Relaxed crystal structures

BaSm2CoO5 (Immm), relaxed in PBE:
{"group": "Immm", "cell": {"a": 3.737, "b": 5.924, "c": 11.882}, "sites": [["Ba", "2a", 0, 0, 0], ["Sm", "4j", 0.5, 0, 0.297], ["Co", "2c", 0.5, 0.5, 0], ["O", "2d", 0.5, 0, 0.5], ["O", "8l", 0, 0.2438, 0.3523]]}

SmCu2O4 (I41/a), no spin, relaxed in PBE:
{"group": "I4_1/a", "origin": 2, "cell": {"a": 5.794, "c": 9.72}, "sites": [["Sm", "4b", 0, 0.25, 0.625], ["Cu", "8c", 0, 0, 0], ["O", "16f", 0.1471, -0.0343, 0.1759]]}

SrSmNiO4 (I4mm), relaxed in PBE:
{"group": "I4mm", "cell": {"a": 3.821, "c": 12.115}, "sites": [["Sr", "2a", 0, 0, 0.357], ["Sm", "2a", 0, 0, 0.6353], ["Ni", "2a", 0, 0, -0.0042], ["O", "4b", 0, 0.5, 0.0086], ["O", "2a", 0, 0, 0.1585], ["O", "2a", 0, 0, 0.8274]]}

Ba2SmWO6 (Fm-3m), relaxed in PBE:
{"group": "Fm-3m", "cell": {"a": 8.558}, "sites": [["Ba", "8c", 0.25, 0.25, 0.25], ["Sm", "4a", 0, 0, 0], ["W", "4b", 0.5, 0.5, 0.5], ["O", "24e", 0.2694, 0, 0]]}
